Relaxed structures from a DFT study of an adlayer of atomic H on Mo(111)

They can include metastable forms and reference structures, such as a clean host or a free molecule. Learned potentials proposed many of the starting structures, and made any amorphous part.

A slab (HMo84), relaxed in rev-vdW-DF2 with the first 42 atoms held:
85
Lattice="11.7814 0 0 -5.8907 10.203 0 0 0 25" pbc="T T F"
Mo 9.257 0.486 6
Mo 1.683 1.943 6
Mo 5.891 3.401 6
Mo -1.683 4.859 6
Mo 2.525 6.316 6
Mo 6.732 7.774 6
Mo -0.841 9.231 6
Mo 6.732 0.972 6.909
Mo -0.841 2.429 6.909
Mo 3.366 3.887 6.909
Mo 7.574 5.344 6.909
Mo 0 6.802 6.909
Mo 4.208 8.26 6.909
Mo -3.366 9.717 6.909
Mo 0 0 7.818
Mo 4.208 1.458 7.818
Mo 8.415 2.915 7.818
Mo 0.842 4.373 7.818
Mo 5.049 5.83 7.818
Mo -2.525 7.288 7.818
Mo 1.683 8.745 7.818
Mo 9.257 0.486 8.727
Mo 1.683 1.943 8.727
Mo 5.891 3.401 8.727
Mo -1.683 4.859 8.727
Mo 2.525 6.316 8.727
Mo 6.732 7.774 8.727
Mo -0.841 9.231 8.727
Mo 6.732 0.972 9.636
Mo -0.841 2.429 9.636
Mo 3.366 3.887 9.636
Mo 7.574 5.344 9.636
Mo 0 6.802 9.636
Mo 4.208 8.26 9.636
Mo -3.366 9.717 9.636
Mo 0 0 10.545
Mo 4.208 1.458 10.545
Mo 8.415 2.915 10.545
Mo 0.842 4.373 10.545
Mo 5.049 5.83 10.545
Mo -2.525 7.288 10.545
Mo 1.683 8.745 10.545
Mo 9.257 0.484 11.465
Mo 1.682 1.945 11.462
Mo 5.89 3.4 11.464
Mo -1.683 4.858 11.466
Mo 2.522 6.315 11.464
Mo 6.735 7.774 11.464
Mo -0.839 9.23 11.465
Mo 6.73 0.963 12.401
Mo -0.84 2.426 12.402
Mo 3.36 3.881 12.401
Mo 7.573 5.341 12.399
Mo -0.006 6.805 12.364
Mo 4.204 8.255 12.398
Mo -3.365 9.707 12.4
Mo 4.201 1.455 13.289
Mo 8.411 2.907 13.289
Mo 0.834 4.373 13.301
Mo 5.045 5.822 13.285
Mo -2.516 7.286 13.299
Mo 1.668 8.736 13.297
Mo 5.887 10.2 13.286
Mo 9.244 0.475 14.29
Mo 1.677 1.935 14.281
Mo 5.881 3.397 14.287
Mo -1.692 4.856 14.272
Mo 2.518 6.313 14.266
Mo 6.736 7.768 14.289
Mo -0.85 9.223 14.298
Mo 6.723 0.963 15.026
Mo -0.842 2.429 15.023
Mo 3.348 3.883 15.024
Mo 7.571 5.332 15.019
Mo 4.204 8.245 15.015
Mo -3.371 9.708 15.028
Mo -0.002 6.788 15.072
Mo 4.192 1.454 15.739
Mo 8.404 2.899 15.739
Mo 5.042 5.825 15.737
Mo 5.883 10.197 15.736
Mo 0.82 4.406 15.776
Mo -2.575 7.284 15.76
Mo 1.703 8.771 15.757
H 0.271 6.011 16.759

A slab (HMo84), relaxed in rev-vdW-DF2 with the first 42 atoms held:
85
Lattice="11.7814 0 0 -5.8907 10.203 0 0 0 25" pbc="T T F"
Mo 9.257 0.486 6
Mo 1.683 1.943 6
Mo 5.891 3.401 6
Mo -1.683 4.859 6
Mo 2.525 6.316 6
Mo 6.732 7.774 6
Mo -0.841 9.231 6
Mo 6.732 0.972 6.909
Mo -0.841 2.429 6.909
Mo 3.366 3.887 6.909
Mo 7.574 5.344 6.909
Mo 0 6.802 6.909
Mo 4.208 8.26 6.909
Mo -3.366 9.717 6.909
Mo 0 0 7.818
Mo 4.208 1.458 7.818
Mo 8.415 2.915 7.818
Mo 0.842 4.373 7.818
Mo 5.049 5.83 7.818
Mo -2.525 7.288 7.818
Mo 1.683 8.745 7.818
Mo 9.257 0.486 8.727
Mo 1.683 1.943 8.727
Mo 5.891 3.401 8.727
Mo -1.683 4.859 8.727
Mo 2.525 6.316 8.727
Mo 6.732 7.774 8.727
Mo -0.841 9.231 8.727
Mo 6.732 0.972 9.636
Mo -0.841 2.429 9.636
Mo 3.366 3.887 9.636
Mo 7.574 5.344 9.636
Mo 0 6.802 9.636
Mo 4.208 8.26 9.636
Mo -3.366 9.717 9.636
Mo 0 0 10.545
Mo 4.208 1.458 10.545
Mo 8.415 2.915 10.545
Mo 0.842 4.373 10.545
Mo 5.049 5.83 10.545
Mo -2.525 7.288 10.545
Mo 1.683 8.745 10.545
Mo 9.256 0.487 11.465
Mo 1.684 1.945 11.465
Mo 5.891 3.403 11.467
Mo -1.685 4.859 11.463
Mo 2.526 6.317 11.463
Mo 6.732 7.772 11.466
Mo -0.842 9.23 11.466
Mo 6.733 0.969 12.398
Mo -0.844 2.426 12.401
Mo 3.369 3.887 12.402
Mo 7.581 5.338 12.365
Mo -0.006 6.798 12.4
Mo 4.206 8.25 12.401
Mo -3.367 9.71 12.398
Mo 11.772 0.001 13.29
Mo 4.198 1.458 13.288
Mo 8.41 2.926 13.298
Mo 0.838 4.373 13.289
Mo 5.048 5.83 13.305
Mo -2.536 7.274 13.299
Mo 1.677 8.744 13.288
Mo 9.25 0.492 14.291
Mo 1.676 1.945 14.289
Mo 5.887 3.399 14.274
Mo -1.69 4.859 14.296
Mo 2.513 6.314 14.282
Mo 6.727 7.772 14.267
Mo -0.856 9.222 14.293
Mo 6.72 0.972 15.016
Mo -0.85 2.432 15.027
Mo 3.369 3.893 15.025
Mo -0.011 6.798 15.027
Mo 4.202 8.249 15.023
Mo -3.38 9.713 15.018
Mo 7.559 5.34 15.073
Mo 11.767 0.001 15.738
Mo 4.197 1.45 15.737
Mo 0.839 4.373 15.741
Mo 1.674 8.739 15.736
Mo 8.419 2.872 15.759
Mo 5.079 5.82 15.779
Mo -2.513 7.317 15.76
H 6.751 5.533 16.754

A slab (HMo84), relaxed in rev-vdW-DF2 with the first 42 atoms held:
85
Lattice="11.7814 0 0 -5.8907 10.203 0 0 0 25" pbc="T T F"
Mo 9.257 0.486 6
Mo 1.683 1.943 6
Mo 5.891 3.401 6
Mo -1.683 4.859 6
Mo 2.525 6.316 6
Mo 6.732 7.774 6
Mo -0.841 9.231 6
Mo 6.732 0.972 6.909
Mo -0.841 2.429 6.909
Mo 3.366 3.887 6.909
Mo 7.574 5.344 6.909
Mo 0 6.802 6.909
Mo 4.208 8.26 6.909
Mo -3.366 9.717 6.909
Mo 0 0 7.818
Mo 4.208 1.458 7.818
Mo 8.415 2.915 7.818
Mo 0.842 4.373 7.818
Mo 5.049 5.83 7.818
Mo -2.525 7.288 7.818
Mo 1.683 8.745 7.818
Mo 9.257 0.486 8.727
Mo 1.683 1.943 8.727
Mo 5.891 3.401 8.727
Mo -1.683 4.859 8.727
Mo 2.525 6.316 8.727
Mo 6.732 7.774 8.727
Mo -0.841 9.231 8.727
Mo 6.732 0.972 9.636
Mo -0.841 2.429 9.636
Mo 3.366 3.887 9.636
Mo 7.574 5.344 9.636
Mo 0 6.802 9.636
Mo 4.208 8.26 9.636
Mo -3.366 9.717 9.636
Mo 0 0 10.545
Mo 4.208 1.458 10.545
Mo 8.415 2.915 10.545
Mo 0.842 4.373 10.545
Mo 5.049 5.83 10.545
Mo -2.525 7.288 10.545
Mo 1.683 8.745 10.545
Mo 9.256 0.487 11.462
Mo 1.682 1.944 11.465
Mo 5.892 3.401 11.466
Mo -1.686 4.859 11.466
Mo 2.527 6.317 11.465
Mo 6.734 7.772 11.466
Mo -0.841 9.231 11.466
Mo 6.735 0.97 12.401
Mo -0.847 2.424 12.401
Mo 3.366 3.884 12.399
Mo 7.567 5.348 12.365
Mo -0.003 6.799 12.398
Mo 4.209 8.251 12.401
Mo -3.368 9.71 12.401
Mo 4.204 1.452 13.29
Mo 8.409 2.916 13.302
Mo 0.838 4.367 13.287
Mo 5.058 5.83 13.3
Mo -2.54 7.28 13.297
Mo 1.68 8.745 13.288
Mo 5.885 10.202 13.29
Mo 9.252 0.481 14.283
Mo 1.676 1.941 14.29
Mo 5.882 3.401 14.274
Mo -1.691 4.857 14.267
Mo 2.53 6.314 14.293
Mo 6.723 7.768 14.299
Mo -0.854 9.224 14.291
Mo 6.733 0.975 15.022
Mo -0.858 2.428 15.025
Mo 3.365 3.876 15.019
Mo -0.005 6.79 15.015
Mo 4.202 8.254 15.029
Mo -3.373 9.711 15.026
Mo 7.572 5.332 15.072
Mo 11.769 0 15.74
Mo 4.199 1.446 15.739
Mo 0.835 4.372 15.737
Mo 1.676 8.742 15.737
Mo 8.393 2.948 15.777
Mo 4.999 5.829 15.761
Mo -2.507 7.316 15.757
H 7.846 4.551 16.756

A slab (H3Mo84), relaxed in rev-vdW-DF2 with the first 42 atoms held:
87
Lattice="11.7814 0 0 -5.8907 10.203 0 0 0 25" pbc="T T F"
Mo 9.257 0.486 6
Mo 1.683 1.943 6
Mo 5.891 3.401 6
Mo -1.683 4.859 6
Mo 2.525 6.316 6
Mo 6.732 7.774 6
Mo -0.841 9.231 6
Mo 6.732 0.972 6.909
Mo -0.841 2.429 6.909
Mo 3.366 3.887 6.909
Mo 7.574 5.344 6.909
Mo 0 6.802 6.909
Mo 4.208 8.26 6.909
Mo -3.366 9.717 6.909
Mo 0 0 7.818
Mo 4.208 1.458 7.818
Mo 8.415 2.915 7.818
Mo 0.842 4.373 7.818
Mo 5.049 5.83 7.818
Mo -2.525 7.288 7.818
Mo 1.683 8.745 7.818
Mo 9.257 0.486 8.727
Mo 1.683 1.943 8.727
Mo 5.891 3.401 8.727
Mo -1.683 4.859 8.727
Mo 2.525 6.316 8.727
Mo 6.732 7.774 8.727
Mo -0.841 9.231 8.727
Mo 6.732 0.972 9.636
Mo -0.841 2.429 9.636
Mo 3.366 3.887 9.636
Mo 7.574 5.344 9.636
Mo 0 6.802 9.636
Mo 4.208 8.26 9.636
Mo -3.366 9.717 9.636
Mo 0 0 10.545
Mo 4.208 1.458 10.545
Mo 8.415 2.915 10.545
Mo 0.842 4.373 10.545
Mo 5.049 5.83 10.545
Mo -2.525 7.288 10.545
Mo 1.683 8.745 10.545
Mo 9.258 0.486 11.466
Mo 1.685 1.945 11.464
Mo 5.889 3.404 11.468
Mo -1.68 4.857 11.463
Mo 2.525 6.319 11.468
Mo 6.733 7.774 11.464
Mo -0.841 9.235 11.466
Mo 6.723 0.958 12.36
Mo -0.84 2.425 12.401
Mo 3.358 3.876 12.36
Mo 7.571 5.34 12.397
Mo 0.002 6.8 12.396
Mo 4.201 8.244 12.362
Mo -3.368 9.721 12.401
Mo 4.208 1.464 13.312
Mo 8.416 2.917 13.304
Mo 0.848 4.368 13.302
Mo 5.04 5.843 13.312
Mo -2.523 7.291 13.293
Mo 1.685 8.754 13.313
Mo 5.89 10.201 13.305
Mo 9.252 0.482 14.231
Mo 5.881 3.405 14.236
Mo 1.69 1.944 14.274
Mo -1.677 4.856 14.262
Mo 2.514 6.32 14.262
Mo 6.728 7.772 14.251
Mo -0.841 9.24 14.28
Mo -0.848 2.422 15.027
Mo 7.57 5.343 15.021
Mo 0.004 6.809 15.025
Mo -3.372 9.722 15.031
Mo 6.739 0.986 15.062
Mo 3.369 3.899 15.07
Mo 4.218 8.256 15.071
Mo -2.53 7.28 15.737
Mo 4.169 1.429 15.777
Mo 8.381 2.89 15.77
Mo 0.789 4.373 15.758
Mo 5.026 5.77 15.79
Mo 1.648 8.716 15.777
Mo 5.858 10.172 15.773
H 4.668 8.964 16.749
H 7.267 1.611 16.751
H 3.951 4.458 16.767

A slab (H3Mo84), relaxed in rev-vdW-DF2 with the first 42 atoms held:
87
Lattice="11.7814 0 0 -5.8907 10.203 0 0 0 25" pbc="T T F"
Mo 9.257 0.486 6
Mo 1.683 1.943 6
Mo 5.891 3.401 6
Mo -1.683 4.859 6
Mo 2.525 6.316 6
Mo 6.732 7.774 6
Mo -0.841 9.231 6
Mo 6.732 0.972 6.909
Mo -0.841 2.429 6.909
Mo 3.366 3.887 6.909
Mo 7.574 5.344 6.909
Mo 0 6.802 6.909
Mo 4.208 8.26 6.909
Mo -3.366 9.717 6.909
Mo 0 0 7.818
Mo 4.208 1.458 7.818
Mo 8.415 2.915 7.818
Mo 0.842 4.373 7.818
Mo 5.049 5.83 7.818
Mo -2.525 7.288 7.818
Mo 1.683 8.745 7.818
Mo 9.257 0.486 8.727
Mo 1.683 1.943 8.727
Mo 5.891 3.401 8.727
Mo -1.683 4.859 8.727
Mo 2.525 6.316 8.727
Mo 6.732 7.774 8.727
Mo -0.841 9.231 8.727
Mo 6.732 0.972 9.636
Mo -0.841 2.429 9.636
Mo 3.366 3.887 9.636
Mo 7.574 5.344 9.636
Mo 0 6.802 9.636
Mo 4.208 8.26 9.636
Mo -3.366 9.717 9.636
Mo 0 0 10.545
Mo 4.208 1.458 10.545
Mo 8.415 2.915 10.545
Mo 0.842 4.373 10.545
Mo 5.049 5.83 10.545
Mo -2.525 7.288 10.545
Mo 1.683 8.745 10.545
Mo 9.253 0.485 11.463
Mo 1.684 1.945 11.465
Mo 5.894 3.401 11.465
Mo -1.684 4.859 11.467
Mo 2.525 6.318 11.46
Mo 6.735 7.773 11.462
Mo -0.841 9.229 11.467
Mo 6.732 0.977 12.358
Mo -0.845 2.428 12.392
Mo 3.368 3.883 12.393
Mo 7.572 5.353 12.363
Mo 0.01 6.799 12.359
Mo 4.202 8.253 12.398
Mo -3.366 9.709 12.396
Mo 4.217 1.456 13.303
Mo 8.397 2.912 13.312
Mo 0.84 4.379 13.297
Mo 5.059 5.834 13.301
Mo -2.533 7.277 13.317
Mo 1.672 8.734 13.314
Mo 5.886 10.199 13.289
Mo 9.247 0.479 14.245
Mo -1.687 4.855 14.235
Mo -0.85 9.231 14.231
Mo 1.689 1.951 14.269
Mo 5.885 3.406 14.256
Mo 2.532 6.315 14.267
Mo 6.723 7.771 14.266
Mo -0.857 2.423 15.01
Mo 3.365 3.883 15.024
Mo 4.191 8.258 15.031
Mo -3.366 9.701 15.02
Mo 6.733 0.971 15.066
Mo 7.58 5.345 15.075
Mo 0.001 6.794 15.062
Mo 11.774 0.004 15.732
Mo 4.156 1.46 15.755
Mo 8.423 2.982 15.787
Mo 0.855 4.335 15.752
Mo 5.007 5.838 15.758
Mo -2.461 7.305 15.79
Mo 1.685 8.813 15.79
H 7.012 0.208 16.761
H 7.874 4.583 16.769
H -0.782 7.034 16.754

A slab (H3Mo84), relaxed in rev-vdW-DF2 with the first 42 atoms held:
87
Lattice="11.7814 0 0 -5.8907 10.203 0 0 0 25" pbc="T T F"
Mo 9.257 0.486 6
Mo 1.683 1.943 6
Mo 5.891 3.401 6
Mo -1.683 4.859 6
Mo 2.525 6.316 6
Mo 6.732 7.774 6
Mo -0.841 9.231 6
Mo 6.732 0.972 6.909
Mo -0.841 2.429 6.909
Mo 3.366 3.887 6.909
Mo 7.574 5.344 6.909
Mo 0 6.802 6.909
Mo 4.208 8.26 6.909
Mo -3.366 9.717 6.909
Mo 0 0 7.818
Mo 4.208 1.458 7.818
Mo 8.415 2.915 7.818
Mo 0.842 4.373 7.818
Mo 5.049 5.83 7.818
Mo -2.525 7.288 7.818
Mo 1.683 8.745 7.818
Mo 9.257 0.486 8.727
Mo 1.683 1.943 8.727
Mo 5.891 3.401 8.727
Mo -1.683 4.859 8.727
Mo 2.525 6.316 8.727
Mo 6.732 7.774 8.727
Mo -0.841 9.231 8.727
Mo 6.732 0.972 9.636
Mo -0.841 2.429 9.636
Mo 3.366 3.887 9.636
Mo 7.574 5.344 9.636
Mo 0 6.802 9.636
Mo 4.208 8.26 9.636
Mo -3.366 9.717 9.636
Mo 0 0 10.545
Mo 4.208 1.458 10.545
Mo 8.415 2.915 10.545
Mo 0.842 4.373 10.545
Mo 5.049 5.83 10.545
Mo -2.525 7.288 10.545
Mo 1.683 8.745 10.545
Mo 9.255 0.484 11.465
Mo 1.681 1.943 11.464
Mo 5.889 3.401 11.467
Mo -1.685 4.86 11.466
Mo 2.524 6.317 11.467
Mo 6.734 7.773 11.464
Mo -0.839 9.229 11.464
Mo 6.733 0.963 12.401
Mo -0.842 2.425 12.396
Mo 3.364 3.886 12.393
Mo 7.567 5.352 12.359
Mo -0.003 6.812 12.361
Mo 4.215 8.25 12.359
Mo -3.37 9.707 12.396
Mo 4.201 1.451 13.294
Mo 8.404 2.915 13.307
Mo 0.832 4.371 13.304
Mo 5.057 5.835 13.31
Mo -2.524 7.283 13.312
Mo 1.673 8.737 13.315
Mo 5.879 10.19 13.302
Mo 9.245 0.478 14.244
Mo -1.688 4.862 14.23
Mo 2.533 6.313 14.243
Mo 1.669 1.931 14.265
Mo 5.882 3.408 14.256
Mo 6.737 7.768 14.279
Mo -0.858 9.218 14.271
Mo 6.731 0.964 15.027
Mo -0.859 2.432 15.02
Mo 3.348 3.878 15.016
Mo -3.378 9.708 15.035
Mo 7.568 5.331 15.071
Mo 0.011 6.792 15.066
Mo 4.201 8.241 15.069
Mo 4.192 1.446 15.737
Mo 0.007 0.034 15.755
Mo 8.392 2.952 15.773
Mo 0.821 4.406 15.77
Mo 5.015 5.788 15.775
Mo -2.539 7.326 15.776
Mo 1.742 8.771 15.79
H 7.912 4.58 16.756
H 0.205 5.99 16.752
H 3.416 8.477 16.759

A slab (H3Mo84), relaxed in rev-vdW-DF2 with the first 42 atoms held:
87
Lattice="11.7814 0 0 -5.8907 10.203 0 0 0 25" pbc="T T F"
Mo 9.257 0.486 6
Mo 1.683 1.943 6
Mo 5.891 3.401 6
Mo -1.683 4.859 6
Mo 2.525 6.316 6
Mo 6.732 7.774 6
Mo -0.841 9.231 6
Mo 6.732 0.972 6.909
Mo -0.841 2.429 6.909
Mo 3.366 3.887 6.909
Mo 7.574 5.344 6.909
Mo 0 6.802 6.909
Mo 4.208 8.26 6.909
Mo -3.366 9.717 6.909
Mo 0 0 7.818
Mo 4.208 1.458 7.818
Mo 8.415 2.915 7.818
Mo 0.842 4.373 7.818
Mo 5.049 5.83 7.818
Mo -2.525 7.288 7.818
Mo 1.683 8.745 7.818
Mo 9.257 0.486 8.727
Mo 1.683 1.943 8.727
Mo 5.891 3.401 8.727
Mo -1.683 4.859 8.727
Mo 2.525 6.316 8.727
Mo 6.732 7.774 8.727
Mo -0.841 9.231 8.727
Mo 6.732 0.972 9.636
Mo -0.841 2.429 9.636
Mo 3.366 3.887 9.636
Mo 7.574 5.344 9.636
Mo 0 6.802 9.636
Mo 4.208 8.26 9.636
Mo -3.366 9.717 9.636
Mo 0 0 10.545
Mo 4.208 1.458 10.545
Mo 8.415 2.915 10.545
Mo 0.842 4.373 10.545
Mo 5.049 5.83 10.545
Mo -2.525 7.288 10.545
Mo 1.683 8.745 10.545
Mo 9.255 0.485 11.463
Mo 1.682 1.943 11.466
Mo 5.889 3.403 11.468
Mo -1.684 4.859 11.465
Mo 2.528 6.316 11.469
Mo 6.733 7.772 11.462
Mo -0.841 9.232 11.464
Mo 6.732 0.965 12.399
Mo -0.844 2.424 12.397
Mo 3.361 3.878 12.359
Mo 7.565 5.353 12.363
Mo 0.002 6.801 12.394
Mo 4.219 8.246 12.362
Mo -3.37 9.715 12.397
Mo 4.196 1.462 13.303
Mo 8.407 2.922 13.307
Mo 0.844 4.362 13.301
Mo 5.06 5.841 13.326
Mo -2.535 7.282 13.3
Mo 1.688 8.748 13.306
Mo 5.877 10.19 13.302
Mo 9.254 0.481 14.245
Mo 5.881 3.406 14.237
Mo -1.682 4.859 14.25
Mo 2.531 6.309 14.239
Mo 1.668 1.935 14.279
Mo 6.727 7.773 14.274
Mo -0.862 9.232 14.267
Mo 6.735 0.973 15.02
Mo -0.862 2.427 15.025
Mo 0.009 6.805 15.011
Mo -3.377 9.715 15.032
Mo 3.361 3.88 15.062
Mo 7.565 5.342 15.075
Mo 4.199 8.24 15.078
Mo 0.007 0.024 15.757
Mo 4.216 1.406 15.756
Mo 8.394 2.957 15.772
Mo 0.792 4.376 15.754
Mo 4.991 5.768 15.811
Mo -2.5 7.321 15.755
Mo 1.714 8.738 15.771
H 3.865 4.498 16.769
H 7.806 4.546 16.759
H 3.376 8.423 16.756

A slab (H7Mo84), relaxed in rev-vdW-DF2 with the first 42 atoms held:
91
Lattice="11.7814 0 0 -5.8907 10.203 0 0 0 25" pbc="T T F"
Mo 9.257 0.486 6
Mo 1.683 1.943 6
Mo 5.891 3.401 6
Mo -1.683 4.859 6
Mo 2.525 6.316 6
Mo 6.732 7.774 6
Mo -0.841 9.231 6
Mo 6.732 0.972 6.909
Mo -0.841 2.429 6.909
Mo 3.366 3.887 6.909
Mo 7.574 5.344 6.909
Mo 0 6.802 6.909
Mo 4.208 8.26 6.909
Mo -3.366 9.717 6.909
Mo 0 0 7.818
Mo 4.208 1.458 7.818
Mo 8.415 2.915 7.818
Mo 0.842 4.373 7.818
Mo 5.049 5.83 7.818
Mo -2.525 7.288 7.818
Mo 1.683 8.745 7.818
Mo 9.257 0.486 8.727
Mo 1.683 1.943 8.727
Mo 5.891 3.401 8.727
Mo -1.683 4.859 8.727
Mo 2.525 6.316 8.727
Mo 6.732 7.774 8.727
Mo -0.841 9.231 8.727
Mo 6.732 0.972 9.636
Mo -0.841 2.429 9.636
Mo 3.366 3.887 9.636
Mo 7.574 5.344 9.636
Mo 0 6.802 9.636
Mo 4.208 8.26 9.636
Mo -3.366 9.717 9.636
Mo 0 0 10.545
Mo 4.208 1.458 10.545
Mo 8.415 2.915 10.545
Mo 0.842 4.373 10.545
Mo 5.049 5.83 10.545
Mo -2.525 7.288 10.545
Mo 1.683 8.745 10.545
Mo 9.255 0.483 11.465
Mo 1.685 1.944 11.467
Mo 5.893 3.402 11.466
Mo -1.683 4.857 11.47
Mo 2.527 6.315 11.462
Mo 6.734 7.776 11.464
Mo -0.841 9.23 11.469
Mo 6.731 0.978 12.353
Mo -0.846 2.414 12.355
Mo 3.363 3.876 12.354
Mo 7.571 5.356 12.358
Mo 0.014 6.793 12.354
Mo 4.202 8.244 12.359
Mo -3.375 9.707 12.357
Mo 4.214 1.463 13.331
Mo 8.418 2.91 13.327
Mo 0.853 4.37 13.327
Mo 5.054 5.839 13.328
Mo -2.531 7.292 13.329
Mo 1.692 8.731 13.33
Mo 5.887 10.198 13.327
Mo 9.259 0.475 14.216
Mo 1.684 1.942 14.211
Mo 5.888 3.406 14.213
Mo -1.684 4.854 14.205
Mo 2.534 6.309 14.226
Mo 6.724 7.776 14.23
Mo -0.843 9.231 14.2
Mo 6.741 0.981 15.062
Mo -0.844 2.419 15.064
Mo 3.371 3.872 15.078
Mo 7.588 5.362 15.071
Mo 0.017 6.798 15.061
Mo 4.204 8.248 15.089
Mo -3.362 9.711 15.07
Mo 4.151 1.396 15.804
Mo 8.372 2.982 15.797
Mo 0.787 4.309 15.798
Mo 4.994 5.769 15.805
Mo -2.451 7.267 15.8
Mo 1.644 8.81 15.802
Mo 5.832 10.144 15.803
H 2.978 0.176 16.773
H 6.947 0.204 16.764
H -0.295 3.006 16.766
H 3.845 4.523 16.778
H 7.743 4.557 16.768
H -0.778 6.954 16.76
H 4.711 8.883 16.786

A slab (H7Mo84), relaxed in rev-vdW-DF2 with the first 42 atoms held:
91
Lattice="11.7814 0 0 -5.8907 10.203 0 0 0 25" pbc="T T F"
Mo 9.257 0.486 6
Mo 1.683 1.943 6
Mo 5.891 3.401 6
Mo -1.683 4.859 6
Mo 2.525 6.316 6
Mo 6.732 7.774 6
Mo -0.841 9.231 6
Mo 6.732 0.972 6.909
Mo -0.841 2.429 6.909
Mo 3.366 3.887 6.909
Mo 7.574 5.344 6.909
Mo 0 6.802 6.909
Mo 4.208 8.26 6.909
Mo -3.366 9.717 6.909
Mo 0 0 7.818
Mo 4.208 1.458 7.818
Mo 8.415 2.915 7.818
Mo 0.842 4.373 7.818
Mo 5.049 5.83 7.818
Mo -2.525 7.288 7.818
Mo 1.683 8.745 7.818
Mo 9.257 0.486 8.727
Mo 1.683 1.943 8.727
Mo 5.891 3.401 8.727
Mo -1.683 4.859 8.727
Mo 2.525 6.316 8.727
Mo 6.732 7.774 8.727
Mo -0.841 9.231 8.727
Mo 6.732 0.972 9.636
Mo -0.841 2.429 9.636
Mo 3.366 3.887 9.636
Mo 7.574 5.344 9.636
Mo 0 6.802 9.636
Mo 4.208 8.26 9.636
Mo -3.366 9.717 9.636
Mo 0 0 10.545
Mo 4.208 1.458 10.545
Mo 8.415 2.915 10.545
Mo 0.842 4.373 10.545
Mo 5.049 5.83 10.545
Mo -2.525 7.288 10.545
Mo 1.683 8.745 10.545
Mo 9.259 0.488 11.468
Mo 1.685 1.946 11.468
Mo 5.893 3.404 11.468
Mo -1.681 4.861 11.468
Mo 2.526 6.319 11.468
Mo 6.734 7.776 11.468
Mo -0.84 9.234 11.468
Mo 6.726 0.961 12.355
Mo -0.848 2.419 12.355
Mo 3.36 3.876 12.355
Mo 7.568 5.334 12.355
Mo -0.006 6.792 12.355
Mo 4.202 8.249 12.355
Mo -3.372 9.707 12.355
Mo 0.006 0.006 13.327
Mo 4.214 1.464 13.327
Mo 8.421 2.922 13.327
Mo 0.847 4.379 13.327
Mo 5.055 5.837 13.327
Mo -2.519 7.294 13.327
Mo 1.689 8.752 13.327
Mo 9.257 0.487 14.216
Mo 1.683 1.945 14.216
Mo 5.891 3.402 14.216
Mo -1.683 4.86 14.216
Mo 2.525 6.318 14.216
Mo 6.732 7.775 14.216
Mo -0.841 9.233 14.216
Mo 6.739 0.977 15.072
Mo -0.835 2.435 15.072
Mo 3.372 3.892 15.072
Mo 7.58 5.35 15.072
Mo 0.006 6.807 15.072
Mo 4.214 8.265 15.072
Mo -3.36 9.723 15.072
Mo 4.15 1.398 15.803
Mo 8.357 2.856 15.803
Mo 0.784 4.313 15.803
Mo 4.991 5.771 15.803
Mo -2.582 7.228 15.803
Mo 1.625 8.686 15.803
Mo 5.833 10.143 15.803
H 3.046 0.122 16.777
H 7.253 1.579 16.777
H -0.319 3.037 16.777
H 3.884 4.498 16.777
H 8.098 5.95 16.777
H 0.52 7.411 16.777
H 4.729 8.868 16.777

A slab (H7Mo84), relaxed in rev-vdW-DF2 with the first 42 atoms held:
91
Lattice="11.7814 0 0 -5.8907 10.203 0 0 0 25" pbc="T T F"
Mo 9.257 0.486 6
Mo 1.683 1.943 6
Mo 5.891 3.401 6
Mo -1.683 4.859 6
Mo 2.525 6.316 6
Mo 6.732 7.774 6
Mo -0.841 9.231 6
Mo 6.732 0.972 6.909
Mo -0.841 2.429 6.909
Mo 3.366 3.887 6.909
Mo 7.574 5.344 6.909
Mo 0 6.802 6.909
Mo 4.208 8.26 6.909
Mo -3.366 9.717 6.909
Mo 0 0 7.818
Mo 4.208 1.458 7.818
Mo 8.415 2.915 7.818
Mo 0.842 4.373 7.818
Mo 5.049 5.83 7.818
Mo -2.525 7.288 7.818
Mo 1.683 8.745 7.818
Mo 9.257 0.486 8.727
Mo 1.683 1.943 8.727
Mo 5.891 3.401 8.727
Mo -1.683 4.859 8.727
Mo 2.525 6.316 8.727
Mo 6.732 7.774 8.727
Mo -0.841 9.231 8.727
Mo 6.732 0.972 9.636
Mo -0.841 2.429 9.636
Mo 3.366 3.887 9.636
Mo 7.574 5.344 9.636
Mo 0 6.802 9.636
Mo 4.208 8.26 9.636
Mo -3.366 9.717 9.636
Mo 0 0 10.545
Mo 4.208 1.458 10.545
Mo 8.415 2.915 10.545
Mo 0.842 4.373 10.545
Mo 5.049 5.83 10.545
Mo -2.525 7.288 10.545
Mo 1.683 8.745 10.545
Mo 9.254 0.483 11.466
Mo 1.682 1.94 11.469
Mo 5.893 3.4 11.462
Mo -1.684 4.859 11.465
Mo 2.523 6.314 11.463
Mo 6.729 7.772 11.46
Mo -0.844 9.229 11.467
Mo 6.726 0.978 12.356
Mo -0.844 2.434 12.353
Mo 3.38 3.876 12.354
Mo 7.57 5.352 12.357
Mo 0.01 6.797 12.357
Mo 4.218 8.248 12.354
Mo -3.379 9.702 12.358
Mo 4.212 1.456 13.326
Mo 8.41 2.915 13.326
Mo 0.832 4.373 13.326
Mo 5.053 5.827 13.325
Mo -2.544 7.286 13.329
Mo 1.677 8.733 13.337
Mo 5.882 10.182 13.328
Mo 9.254 0.484 14.196
Mo 1.676 1.937 14.21
Mo 5.889 3.405 14.234
Mo -1.695 4.86 14.214
Mo 2.533 6.308 14.212
Mo -0.857 9.225 14.2
Mo 6.713 7.758 14.25
Mo 6.722 0.96 15.065
Mo -0.856 2.431 15.054
Mo 3.359 3.853 15.062
Mo 7.572 5.341 15.089
Mo 0.008 6.796 15.067
Mo 4.185 8.253 15.081
Mo -3.389 9.703 15.07
Mo 11.741 0.067 15.797
Mo 4.154 1.386 15.798
Mo 8.389 2.986 15.799
Mo 0.912 4.366 15.796
Mo 5.036 5.819 15.787
Mo -2.454 7.272 15.802
Mo 1.725 8.809 15.812
H 3.046 0.107 16.768
H 7.1 0.241 16.758
H -0.572 1.679 16.756
H 2.611 4.201 16.755
H 7.856 4.588 16.79
H -0.787 6.952 16.763
H 3.406 8.488 16.772
